Relaxed surfaces of CuPdS2 (P42/mmc)

Miller indices refer to the conventional cell with roughly a = 3.6 Å, c = 11.7 Å. A slab's termination, or an adsorbate's site, needn't be the most stable one. Unless it was free, the lattice is the bulk crystal's, which may come from another functional.

A (100) slab (12 Cu, 12 Pd and 24 S atoms), relaxed in r2SCAN with the first 16 atoms held:
48
Lattice="7.025 0 0 0 11.7362 0 0 0 23.0613" pbc="T T F"
S 1.756 1.536 10.653
S 5.269 1.536 10.653
Cu 0 2.934 10.653
Cu 3.513 2.934 10.653
Cu 0 8.802 10.653
Cu 3.513 8.802 10.653
S 1.756 10.2 10.653
S 5.269 10.2 10.653
Pd 1.756 0 12.409
Pd 5.269 0 12.409
S 0 4.332 12.409
S 3.513 4.332 12.409
Pd 1.756 5.868 12.409
Pd 5.269 5.868 12.409
S 0 7.405 12.409
S 3.513 7.405 12.409
S 1.756 1.448 7.021
S 5.269 1.448 7.021
S 1.756 10.289 7.021
S 5.269 10.289 7.021
Cu 0 2.474 7.729
Cu 3.513 2.474 7.729
Cu 0 9.262 7.729
Cu 3.513 9.262 7.729
Pd 1.756 0 8.845
Pd 5.269 0 8.845
Pd 1.756 5.868 8.8
Pd 5.269 5.868 8.8
S 0 4.331 8.869
S 3.513 4.331 8.869
S 0 7.405 8.869
S 3.513 7.405 8.869
S 1.756 1.547 14.241
S 5.269 1.547 14.241
S 1.756 10.19 14.241
S 5.269 10.19 14.241
Cu 0 3.125 14.273
Cu 3.513 3.125 14.273
Cu 0 8.611 14.273
Cu 3.513 8.611 14.273
Pd 0 0 14.718
Pd 3.513 0 14.718
Pd 1.756 5.868 15.974
Pd 5.269 5.868 15.974
S 0 4.363 16.063
S 3.513 4.363 16.063
S 0 7.374 16.063
S 3.513 7.374 16.063

A (101) slab (16 Cu, 16 Pd and 32 S atoms), relaxed in r2SCAN:
64
Lattice="7.025 0 0 0 12.2506 0 0 0 27.7402" pbc="T T F"
S 6.963 3.732 8.188
S 5.32 9.952 8.161
S 2.011 9.692 8.342
S 3.434 3.666 8.371
Pd 3.521 11.558 8.395
Cu 3.846 8.457 8.695
Pd 5.198 5.114 8.814
Pd 1.679 5.105 8.889
Cu 0.061 8.809 8.851
S 6.955 6.616 9.234
S 1.687 0.431 9.308
S 5.249 0.586 9.328
S 3.443 6.483 9.439
Cu 0.026 1.949 9.479
Cu 3.413 1.851 9.638
Pd 5.45 10.798 10.442
Pd 1.647 10.663 10.519
Cu 7.018 7.359 11.372
Cu 3.56 7.417 11.49
S 7.013 2.626 11.619
S 3.486 2.62 11.711
S 5.319 8.79 11.708
S 1.743 8.704 11.811
Pd 1.739 4.085 12.137
Pd 5.25 4.074 12.129
S 1.703 11.67 12.631
S 5.297 11.737 12.578
S 3.505 5.527 12.71
S 7.002 5.529 12.658
Cu 0.011 0.848 13.008
Cu 3.477 0.754 12.988
Pd 5.357 9.765 13.827
Pd 1.665 9.704 13.912
Cu 7.011 6.369 14.732
Cu 3.545 6.464 14.752
S 3.518 1.691 15.03
S 0.02 1.689 15.082
S 5.32 7.799 15.109
S 1.725 7.731 15.161
Pd 1.773 3.144 15.611
Pd 5.284 3.133 15.603
S 5.279 10.765 15.928
S 3.537 4.598 16.029
S 1.704 10.679 16.031
S 0.01 4.592 16.122
Cu 3.462 12.052 16.251
Cu 0.004 12.11 16.368
Pd 5.375 8.806 17.22
Pd 1.572 8.67 17.296
Cu 3.609 5.366 18.103
S 3.58 0.736 18.301
Cu 6.996 5.269 18.262
S 1.773 6.632 18.411
S 5.335 6.787 18.431
S 0.067 0.603 18.505
Pd 1.825 2.104 18.928
Pd 5.343 2.114 18.851
Cu 6.962 10.661 18.888
Cu 3.176 11.011 19.041
Pd 3.501 7.91 19.344
S 3.589 3.553 19.371
S 5.011 9.779 19.397
S 0.06 3.486 19.554
S 1.703 9.516 19.577

A (103) slab (16 Cu, 16 Pd and 32 S atoms), relaxed in r2SCAN with the first 20 atoms held:
64
Lattice="7.025 0 0 0 15.7727 0 0 0 24.7344" pbc="T T F"
Cu 0 15.609 10.687
Cu 3.513 15.609 10.687
Pd 1.756 3.193 11.341
Pd 5.269 3.193 11.341
Cu 0 6.55 11.994
Cu 3.513 6.55 11.994
S 0 4.336 12.367
S 3.513 4.336 12.367
S 1.756 12.223 12.367
S 5.269 12.223 12.367
Pd 1.756 9.906 12.648
Pd 5.269 9.906 12.648
S 1.756 7.59 12.928
S 5.269 7.59 12.928
S 0 15.476 12.928
S 3.513 15.476 12.928
Cu 0 13.263 13.301
Cu 3.513 13.263 13.301
Pd 1.756 0.846 13.954
Pd 5.269 0.846 13.954
S 1.738 1.023 7.092
S 5.283 1.02 7.091
Pd 1.39 14.614 7.531
Pd 5.632 14.612 7.533
S 0 4.287 7.739
S 1.052 12.301 7.719
S 5.975 12.3 7.72
S 3.513 4.256 7.759
Cu 3.51 2.042 8.022
Cu 7.021 2.096 8.023
Pd 1.76 5.385 8.764
Pd 5.266 5.382 8.768
S 0.002 6.555 9.729
S 3.514 6.603 9.723
S 1.748 14.585 9.773
S 5.277 14.584 9.776
Cu 0.005 8.688 10.044
Cu 3.517 8.767 10.001
Pd 1.544 12.297 10.042
Pd 5.485 12.295 10.044
S 0 2.07 10.288
S 3.513 2.051 10.29
S 1.731 9.975 10.302
S 5.304 9.973 10.303
Cu 3.483 4.241 14.632
Cu 0.004 4.28 14.659
S 3.538 2.004 15.005
S 7.02 2.004 15.013
S 1.762 9.789 15.018
S 5.226 9.799 15.023
Pd 1.871 7.467 15.185
Pd 5.129 7.473 15.181
Cu 3.49 11.086 15.192
Cu 7.014 10.997 15.277
S 5.243 5.262 15.531
S 1.761 5.264 15.583
S 6.959 13.139 15.608
S 3.463 13.209 15.572
Cu 2.743 0.499 16.325
Cu 0.052 0.586 16.598
Pd 5.201 14.138 16.8
Pd 1.688 14.041 16.851
S 3.462 15.125 18.009
S 6.957 14.931 18.168

A (104) slab (10 Cu, 10 Pd and 20 S atoms), relaxed in r2SCAN with the first 12 atoms held:
40
Lattice="3.5125 0 0 0 18.3069 0 0 0 25.6455" pbc="T T F"
S 0 14.345 11.644
Cu 0 2.947 11.697
Cu 0 12.101 11.697
S 0 0.703 11.75
S 1.756 3.843 12.77
Pd 1.756 6.176 12.823
Pd 1.756 15.329 12.823
S 1.756 8.509 12.876
Cu 0 0.251 13.949
Cu 0 9.405 13.949
S 0 11.649 13.895
S 0 16.314 14.002
S 0 0.31 7.944
S 1.756 8.947 8.165
S 1.756 13.602 8.315
Pd 1.756 11.338 8.45
Pd 1.756 1.71 8.724
Cu 0 7.816 8.936
S 0 3.151 9.343
Cu 0 14.449 9.368
S 0 17 9.382
Cu 0 5.254 9.893
S 1.756 6.501 10.436
Pd 1.756 8.904 10.609
S 1.756 11.194 10.691
Pd 1.756 17.931 10.663
S 1.756 1.158 14.954
Pd 1.756 3.448 15.037
Pd 1.756 12.728 14.982
S 1.756 5.851 15.209
Cu 0 7.098 15.752
S 0 9.201 16.302
S 0 13.659 16.264
Cu 0 16.21 16.278
Cu 0 4.536 16.71
Pd 1.756 10.642 16.922
Pd 1.756 1.014 17.196
S 1.756 17.057 17.331
S 1.756 3.405 17.481
S 0 12.042 17.702
